Relaxed point defects in NSrF2KCa (R3m)

Each is one defect in a periodic cell, named by the atoms that it adds and removes. Nearby atoms may have rearranged, and its site needn't be the most stable one. Unless it was free, the lattice is the bulk crystal's, which may come from another functional.

Ca in place of one F atom (Ca9F15K8N8Sr8, charge -2, atomic moments summing to 1.1 μB), relaxed in r2SCAN:
48
Lattice="-9.3703 3.246 0 -1.8741 -9.7379 0 3.7481 -2.164 9.3965" pbc="T T T"
N -7.509 -0.068 0.046
N -3.804 -6.459 0.13
N -5.564 -3.207 0.06
N -3.791 0.033 0.057
N -9.321 -3.21 0.199
N -7.444 -6.445 0.252
Sr -1.86 -1.067 1.311
Sr -7.566 2.194 1.34
Sr -1.9 -7.578 1.397
Sr -3.72 -4.328 1.471
Sr -9.373 -1.108 1.465
Sr -5.618 -1.036 1.469
Sr -7.418 -4.261 1.567
Sr -5.691 -7.573 1.659
F -5.988 1.063 2.79
F -3.468 -8.849 2.922
F -9.432 -5.369 2.939
F -0.071 -2.09 2.908
F -1.862 -5.435 3.002
F -7.484 -2.16 3.023
F -3.633 -2.177 2.952
F -5.552 -5.181 3.053
K -7.667 -0.021 4.486
K -0.013 -6.44 4.647
K -1.781 -3.29 4.615
K -1.707 -9.766 4.672
K -7.505 -6.05 4.688
K -5.53 -3.065 4.676
K -3.203 -0.295 4.77
K -3.66 -6.434 4.964
F 0.002 -4.349 6.047
F 1.944 -1.289 6.04
F -5.844 -0.897 6.008
F -1.498 -7.756 6.139
F -3.663 -3.945 6.08
F -7.446 -3.841 6.088
F -1.299 -1.384 6.186
Ca -5.397 1.213 6.708
Ca 1.881 -7.704 8.245
Ca -0.227 -10.639 8.319
Ca -1.912 -7.531 8.348
Ca -3.695 -4.385 8.292
Ca 0.001 -4.32 8.278
Ca -5.589 -1.343 8.251
Ca -1.95 -1 8.297
Ca -5.322 -7.393 8.402
N -5.714 1.044 9.068
N 1.886 -5.462 9.387

Ca in place of one N atom (Ca9F16K8N7Sr8, charge +1, atomic moments summing to 0.7 μB), relaxed in r2SCAN:
48
Lattice="-9.3703 3.246 0 -1.8741 -9.7379 0 3.7481 -2.164 9.3965" pbc="T T T"
N -1.869 -3.34 0.132
N -3.809 -6.499 0.161
N -7.453 -6.432 0.205
N -9.287 -3.239 0.156
N -5.582 -3.206 0.153
N -7.529 -0.034 0.193
N -3.847 0.058 0.176
Sr -1.922 -1.126 1.405
Sr -1.882 -7.511 1.474
Sr -7.437 2.121 1.544
Sr -7.458 -4.285 1.637
Sr -3.726 -4.327 1.56
Sr -9.39 -1.124 1.609
Sr -5.616 -1.063 1.601
Sr -5.644 -7.556 1.651
F -3.636 -8.678 2.986
F -9.425 -5.41 3.019
F -3.675 -2.154 3.028
F -0.061 -2.108 3.007
F -1.875 -5.477 3.084
F -5.566 -5.372 3.133
F -7.53 -2.214 3.139
F -5.666 1.131 3.216
K -1.867 -9.742 4.701
K -7.489 -6.192 4.714
K -5.568 -3.202 4.736
K -7.761 -0.132 4.713
K -3.459 -0.099 4.653
K -0.104 -6.585 4.846
K -3.684 -6.474 4.805
K -1.956 -3.269 4.81
F 0.063 -10.833 5.956
F -5.667 -7.634 5.975
F -5.546 -0.968 5.957
F -0.2 -4.448 6.139
F -1.95 -7.707 6.247
F -3.828 -4.327 6.218
F -7.442 -4.078 6.169
F -1.693 -1.147 6.196
Ca -5.639 1.101 6.759
Ca -0.471 -10.596 8.265
Ca -5.249 -7.375 8.308
Ca 0.045 -4.292 8.345
Ca -5.644 -1.554 8.265
Ca 1.865 -7.72 8.368
Ca -2.018 -1.01 8.409
Ca -1.842 -7.495 8.477
Ca -3.659 -4.316 8.46

Ca in place of one N atom (Ca9F16K8N7Sr8, charge +3), loosely relaxed in r2SCAN:
48
Lattice="-9.3703 3.246 0 -1.8741 -9.7379 0 3.7481 -2.164 9.3965" pbc="T T T"
N -3.765 -6.527 0.114
N -1.869 -3.296 0.086
N -9.343 -3.239 0.092
N -5.613 -3.234 0.135
N -7.526 0.005 0.144
N -3.802 0.011 0.126
N -7.467 -6.478 0.151
Sr -1.927 -1.135 1.437
Sr -1.871 -7.5 1.513
Sr -7.434 2.127 1.532
Sr -5.622 -7.566 1.646
Sr -7.461 -4.277 1.629
Sr -3.739 -4.327 1.579
Sr -9.387 -1.126 1.613
Sr -5.62 -1.102 1.599
F -3.631 -8.697 2.944
F -1.864 -5.466 3.048
F -9.45 -5.422 2.966
F -3.671 -2.17 3.007
F -0.053 -2.078 2.95
F -5.57 -5.392 3.068
F -7.521 -2.21 3.085
F -5.663 1.13 3.189
K -7.518 -6.21 4.589
K -7.739 -0.087 4.562
K -3.466 -0.096 4.583
K -1.872 -9.727 4.728
K -3.691 -6.469 4.787
K -5.587 -3.232 4.755
K -0.083 -6.535 4.883
K -1.918 -3.27 4.858
F 0.08 -10.842 6.038
F -5.702 -7.601 6.038
F -5.591 -0.96 6.017
F -1.955 -7.668 6.236
F -7.452 -4.25 6.16
F -3.817 -4.334 6.214
F -0.01 -4.332 6.156
F -1.787 -1.08 6.193
Ca -5.623 1.094 6.605
Ca -0.513 -10.57 8.279
Ca -5.149 -7.321 8.295
Ca -5.636 -1.637 8.262
Ca 1.84 -7.651 8.371
Ca -1.824 -7.51 8.448
Ca -3.668 -4.316 8.435
Ca -0.006 -4.342 8.371
Ca -1.959 -1.064 8.407

Ca in place of one N atom (Ca9F16K8N7Sr8, charge +5), loosely relaxed in r2SCAN:
48
Lattice="-9.3703 3.246 0 -1.8741 -9.7379 0 3.7481 -2.164 9.3965" pbc="T T T"
N -7.421 -6.579 0.044
N -7.729 0.019 0.041
N -1.984 -3.371 0.065
N -5.685 -3.322 0.138
N -3.88 -0.102 0.079
Sr -2 -1.196 1.456
Sr -5.584 -7.674 1.61
Sr -1.844 -7.474 1.576
Sr -3.749 -4.322 1.62
Sr -5.631 -1.124 1.599
Sr -9.43 -1.042 1.64
Sr -7.35 2.086 1.612
Sr -7.506 -4.352 1.652
F -3.634 -8.753 2.91
F -9.409 -5.462 2.945
F -0.013 -2.015 2.902
F -1.912 -5.486 3.016
F -5.603 -5.414 3.02
F -7.548 -2.184 3.015
F -3.682 -2.135 2.992
F -5.621 1.059 3.038
K -1.792 -9.622 4.647
K -5.549 -3.087 4.622
K -3.795 -6.356 4.731
K -7.57 -0.017 4.677
K -7.429 -6.193 4.761
K -3.455 -0.043 4.787
K -0.078 -6.504 4.948
K -1.85 -3.187 4.885
F 0.022 -4.308 6.129
F 0.283 -10.872 6.243
F -3.891 -4.205 6.241
F -5.88 -7.688 6.295
F -7.224 -3.82 6.332
F -2.283 -7.595 6.364
F -1.266 -1.073 6.381
F -5.562 -0.604 6.363
Ca -5.651 1.266 7.49
Ca -1.202 -10.519 7.936
Ca -4.568 -7.146 8.047
Ca -5.868 -2.178 7.961
Ca -0.069 -4.387 8.325
Ca 1.807 -7.872 8.367
Ca -3.623 -4.277 8.445
Ca -2.182 -1.109 8.399
Ca -1.672 -7.54 8.496
N -0.003 -8.991 9.339
N -5.583 -5.497 9.371

Ca in place of one N atom (Ca9F16K8N7Sr8, charge -1, atomic moments summing to 0.6 μB), relaxed in r2SCAN:
48
Lattice="-9.3703 3.246 0 -1.8741 -9.7379 0 3.7481 -2.164 9.3965" pbc="T T T"
N -1.861 -3.381 0.09
N -3.856 0.076 0.148
N -7.482 -6.466 0.24
N -3.853 -6.495 0.17
N -9.334 -3.255 0.184
N -5.556 -3.199 0.204
N -7.548 -0.086 0.182
Sr -1.889 -1.118 1.314
Sr -1.917 -7.543 1.492
Sr -3.729 -4.33 1.548
Sr -7.464 2.108 1.52
Sr -7.487 -4.307 1.618
Sr -9.403 -1.144 1.577
Sr -5.608 -1.062 1.577
Sr -5.655 -7.565 1.668
F -0.125 -2.238 3.023
F -3.622 -2.131 3.008
F -3.741 -8.545 3.106
F -1.89 -5.47 3.133
F -5.552 -5.382 3.134
F -9.325 -5.315 3.07
F -7.556 -2.215 3.108
F -5.732 1.086 3.225
K -1.838 -9.761 4.523
K -5.569 -3.179 4.575
K -7.83 -0.165 4.691
K -3.372 -0.183 4.747
K -0.039 -6.55 4.813
K -7.488 -6.093 4.767
K -1.915 -3.242 4.755
K -3.606 -6.424 5.021
F 0.034 -10.855 5.842
F -5.743 -7.655 5.815
F -5.63 -0.991 5.82
F -1.566 -7.956 6.246
F -0.268 -4.471 6.156
F -7.349 -3.909 6.193
F -3.851 -3.916 6.21
F -1.458 -1.189 6.213
Ca -5.666 1.074 6.653
Ca -0.521 -10.539 8.18
Ca -5.634 -1.64 8.165
Ca -5.279 -7.389 8.283
Ca 0.051 -4.295 8.348
Ca 1.829 -7.769 8.351
Ca -1.906 -7.476 8.425
Ca -3.66 -4.402 8.405
Ca -2.055 -1.025 8.386

Ca in place of one N atom (Ca9F16K8N7Sr8, charge +2, atomic moments summing to 0.3 μB), loosely relaxed in r2SCAN:
48
Lattice="-9.3703 3.246 0 -1.8741 -9.7379 0 3.7481 -2.164 9.3965" pbc="T T T"
N -3.762 -6.544 0.11
N -1.874 -3.339 0.142
N -9.315 -3.234 0.113
N -7.452 -6.456 0.182
N -5.6 -3.219 0.154
N -7.546 0.016 0.163
N -3.849 0.037 0.19
Sr -1.92 -1.129 1.426
Sr -1.857 -7.507 1.496
Sr -5.622 -7.564 1.645
Sr -7.452 -4.27 1.628
Sr -3.729 -4.324 1.57
Sr -9.386 -1.117 1.628
Sr -5.624 -1.077 1.615
Sr -7.42 2.127 1.567
F -3.616 -8.675 2.962
F -9.433 -5.414 2.992
F -3.677 -2.151 3.015
F -0.049 -2.102 3.003
F -1.878 -5.477 3.071
F -5.547 -5.373 3.086
F -7.536 -2.201 3.136
F -5.663 1.127 3.237
K -7.474 -6.201 4.607
K -3.435 -0.067 4.605
K -1.868 -9.74 4.719
K -7.789 -0.129 4.737
K -3.707 -6.468 4.806
K -1.986 -3.255 4.841
K -5.594 -3.217 4.756
K -0.117 -6.608 4.868
F 0.132 -10.701 6.004
F -5.419 -0.986 5.999
F -5.724 -7.611 6.064
F -0.223 -4.458 6.144
F -2.004 -7.703 6.245
F -3.856 -4.341 6.223
F -7.457 -4.219 6.173
F -1.741 -1.101 6.219
Ca -5.689 1.057 6.669
Ca -0.495 -10.652 8.281
Ca -5.149 -7.327 8.303
Ca 0.037 -4.304 8.345
Ca -5.691 -1.533 8.293
Ca 1.856 -7.661 8.39
Ca -3.66 -4.292 8.445
Ca -1.976 -1.045 8.438
Ca -1.81 -7.508 8.456

Ca in place of one N atom (Ca9F16K8N7Sr8, charge +4, atomic moments summing to 0.3 μB), loosely relaxed in r2SCAN:
48
Lattice="-9.3703 3.246 0 -1.8741 -9.7379 0 3.7481 -2.164 9.3965" pbc="T T T"
N -9.344 -3.239 0.04
N -3.828 -0.031 0.047
N -7.388 -6.553 0.064
N -1.915 -3.322 0.05
N -7.599 -0.028 0.135
N -5.624 -3.253 0.188
Sr -1.954 -1.148 1.414
Sr -1.887 -7.506 1.495
Sr -7.417 2.104 1.543
Sr -5.583 -7.618 1.625
Sr -3.713 -4.326 1.602
Sr -5.59 -1.085 1.623
Sr -7.459 -4.317 1.686
Sr -9.406 -1.112 1.656
F -3.658 -8.73 2.936
F -9.402 -5.436 2.916
F -0.028 -2.068 2.926
F -1.905 -5.502 3.033
F -3.649 -2.128 3.022
F -5.565 -5.408 3.059
F -7.512 -2.185 3.051
F -5.64 1.118 3.061
K -1.782 -9.67 4.599
K -7.607 -0.029 4.612
K -7.478 -6.31 4.671
K -5.574 -3.113 4.697
K -3.748 -6.38 4.837
K -3.427 -0.072 4.801
K -0.057 -6.548 4.881
K -1.824 -3.186 4.877
F 0.049 -4.348 6.123
F 0.114 -10.853 6.167
F -7.342 -4.185 6.154
F -5.98 -7.742 6.298
F -2.017 -7.686 6.266
F -3.828 -4.136 6.263
F -1.347 -1.027 6.349
F -5.587 -0.735 6.27
Ca -5.856 1.151 7.351
Ca -1.181 -10.336 7.978
Ca -5.691 -2.073 8.128
Ca -4.921 -7.255 8.236
Ca 1.789 -7.764 8.332
Ca -0.02 -4.35 8.334
Ca -2.111 -1.125 8.428
Ca -1.759 -7.442 8.466
Ca -3.61 -4.322 8.477
N -0.036 -8.796 9.388

Ca in place of one K atom (Ca9F16K7N8Sr8, charge +1), loosely relaxed in r2SCAN:
48
Lattice="-9.3703 3.246 0 -1.8741 -9.7379 0 3.7481 -2.164 9.3965" pbc="T T T"
N -7.475 -6.486 0.025
N -3.754 -6.503 0.022
N -5.631 -3.267 0.003
N -7.485 0.011 0.022
N -3.748 0.014 0.014
N -9.366 -3.244 0.058
N -1.86 -3.24 0.056
Sr -7.499 2.168 1.448
Sr -5.65 -7.558 1.456
Sr -1.883 -7.587 1.466
Sr -7.454 -4.302 1.454
Sr -3.741 -4.326 1.477
Sr -9.365 -1.119 1.471
Sr -5.617 -1.072 1.469
Sr -1.876 -1.07 1.457
F -5.63 -5.426 3.008
F -1.865 -5.409 3.01
F -7.497 -2.157 3.009
F -3.747 -2.151 2.997
F -5.614 1.081 3.002
F -3.463 -8.818 3.239
F -0.283 -8.823 3.233
F 0.014 -1.832 3.231
Ca -1.867 -9.735 4.726
K -7.503 -6.51 4.75
K -0.004 -6.49 4.743
K -5.624 -3.266 4.747
K -1.873 -3.217 4.725
K -3.731 -0.016 4.743
K -3.729 -6.49 4.751
K -7.472 0 4.759
F -0.255 -10.681 5.966
F -1.862 -7.863 5.964
F -1.611 -0.93 5.973
F -5.614 -7.582 6.074
F -7.514 -4.348 6.086
F -3.709 -4.321 6.074
F -0.007 -4.321 6.075
F -5.596 -1.096 6.077
Ca -0.02 -10.807 8.277
Ca -5.618 -7.566 8.309
Ca -1.851 -7.592 8.269
Ca 1.878 -7.563 8.318
Ca -3.746 -4.319 8.304
Ca 0.002 -4.339 8.312
Ca -5.62 -1.084 8.308
Ca -1.859 -1.07 8.278
N 1.864 -11.888 9.386
